Relaxed point defects in Zr2MoAl3 (Cmcm)

Each is one defect in a periodic cell, named by the atoms that it adds and removes. Nearby atoms may have rearranged, and its site needn't be the most stable one. Unless it was free, the lattice is the bulk crystal's, which may come from another functional.

One Zr vacancy (Al24Mo8Zr15), relaxed in r2SCAN:
47
Lattice="-5.3288 0 8.6855 -5.3288 0 -8.6855 5.3288 -9.282 0" pbc="T T T"
Al -1.387 -8.475 -6.52
Mo -2.736 -6.179 -6.492
Al -4.049 -3.799 -6.504
Mo -5.329 -1.52 -6.502
Zr 0 -6.202 -5.08
Zr -2.688 -1.572 -4.901
Al 0 -9.26 -4.333
Al -2.662 -4.623 -4.344
Zr -2.66 -7.683 -3.788
Zr -5.329 -3.069 -3.742
Al -4.028 -5.463 -2.203
Al -1.283 -5.448 -2.194
Al 1.283 -5.448 -2.194
Mo -2.685 -3.112 -2.157
Al -6.705 -0.805 -2.154
Al -3.953 -0.805 -2.154
Al -1.378 -0.814 -2.179
Mo 0 -7.746 -2.149
Zr 0 -3.058 -0.573
Zr -2.728 -7.66 -0.541
Zr 2.728 -7.66 -0.541
Zr -5.329 -3.236 -0.501
Al -2.6 -4.631 0.013
Al 2.6 -4.631 0.013
Al -5.329 -0.014 -0.003
Zr 0 -6.229 0.554
Zr -8.004 -1.577 0.563
Zr -2.654 -1.577 0.563
Al -3.942 -8.475 2.166
Al -1.381 -8.504 2.16
Al 1.381 -8.504 2.16
Mo -2.592 -6.179 2.193
Al -6.65 -3.811 2.195
Al -4.008 -3.811 2.195
Al -1.279 -3.799 2.182
Mo -5.329 -1.548 2.155
Zr 0 -6.232 3.758
Zr -2.64 -1.572 3.785
Al -2.667 -4.623 4.342
Al -5.329 -0.043 4.32
Zr -2.669 -7.683 4.897
Zr -5.329 -3.073 4.887
Mo 0 -7.737 6.411
Al -1.301 -5.463 6.482
Mo -2.644 -3.112 6.528
Al -3.951 -0.814 6.507
Al 0 -9.276 8.66

One Mo vacancy (Al24Mo7Zr16, net moment 3.1 μB), relaxed in r2SCAN:
47
Lattice="-5.3288 0 8.6855 -5.3288 0 -8.6855 5.3288 -9.282 0" pbc="T T T"
Al -1.383 -8.472 -6.514
Mo -2.657 -6.174 -6.514
Al -4.032 -3.831 -6.514
Mo -5.329 -1.536 -6.514
Zr 0 -6.154 -4.929
Zr -2.71 -1.581 -4.888
Al -2.655 -4.625 -4.358
Al 0 -9.28 -4.336
Zr -2.672 -7.72 -3.792
Zr -5.329 -3.062 -3.787
Mo 0 -7.731 -2.177
Al -4.035 -5.451 -2.177
Al -1.294 -5.451 -2.166
Al 1.294 -5.451 -2.166
Mo -2.664 -3.102 -2.171
Al -1.368 -0.808 -2.195
Al -6.696 -0.808 -2.147
Al -3.961 -0.808 -2.147
Zr -2.656 -7.72 -0.551
Zr 2.656 -7.72 -0.551
Zr -5.329 -3.081 -0.615
Zr 0 -3.062 -0.556
Al -7.984 -4.625 0.015
Al -2.674 -4.625 0.015
Al -5.329 -0.056 0.043
Zr -8.039 -1.581 0.545
Zr -2.619 -1.581 0.545
Zr 0 -6.272 0.578
Zr -5.329 -6.154 0.587
Al -3.946 -8.472 2.171
Al -1.377 -8.471 2.171
Al 1.377 -8.471 2.171
Mo -2.672 -6.174 2.171
Al -1.296 -3.831 2.171
Al -6.608 -3.741 2.171
Al -4.049 -3.741 2.171
Zr 0 -6.272 3.764
Zr -2.619 -1.581 3.798
Al -2.674 -4.625 4.328
Al -5.329 -0.056 4.3
Zr -2.656 -7.72 4.894
Zr -5.329 -3.081 4.958
Mo 0 -7.731 6.52
Al -1.294 -5.451 6.508
Mo -2.664 -3.102 6.514
Al -3.961 -0.808 6.49
Al 0 -9.28 8.678

One Al vacancy (Al23Mo8Zr16), relaxed in r2SCAN:
47
Lattice="-5.3288 0 8.6855 -5.3288 0 -8.6855 5.3288 -9.282 0" pbc="T T T"
Al -1.357 -8.486 -6.597
Mo -5.329 -1.521 -6.645
Mo -2.669 -6.192 -6.512
Al -4.042 -3.821 -6.518
Zr 0 -6.243 -4.918
Zr -2.653 -1.576 -4.911
Al -5.329 -0.014 -4.392
Al -2.669 -4.641 -4.343
Zr -2.653 -7.706 -3.774
Zr -5.329 -3.064 -3.782
Mo 0 -7.733 -2.209
Al -4.042 -5.461 -2.167
Al -1.29 -5.439 -2.173
Al 1.29 -5.439 -2.173
Mo -2.669 -3.09 -2.173
Al -6.704 -0.803 -2.189
Al -3.953 -0.803 -2.189
Al -1.357 -0.796 -2.089
Zr -2.624 -7.695 -0.571
Zr 2.624 -7.695 -0.571
Zr -5.329 -3.063 -0.581
Zr 0 -3.064 -0.539
Al -2.664 -4.641 0
Al 2.664 -4.641 0
Al -5.329 0 0
Zr -5.329 -6.218 0.539
Zr 0 -6.219 0.581
Zr -7.953 -1.587 0.571
Zr -2.704 -1.587 0.571
Al -3.972 -8.486 2.089
Al -1.375 -8.479 2.189
Al 1.375 -8.479 2.189
Mo -2.66 -6.192 2.173
Al -6.619 -3.843 2.173
Al -4.039 -3.843 2.173
Al -1.286 -3.821 2.167
Mo -5.329 -1.549 2.209
Zr 0 -6.218 3.782
Zr -2.675 -1.576 3.774
Al -2.659 -4.641 4.343
Al 0 -9.268 4.392
Zr -2.675 -7.706 4.911
Zr -5.329 -3.039 4.918
Al -1.286 -5.461 6.518
Mo -2.66 -3.09 6.512
Mo 0 -7.761 6.645
Al -3.972 -0.796 6.597
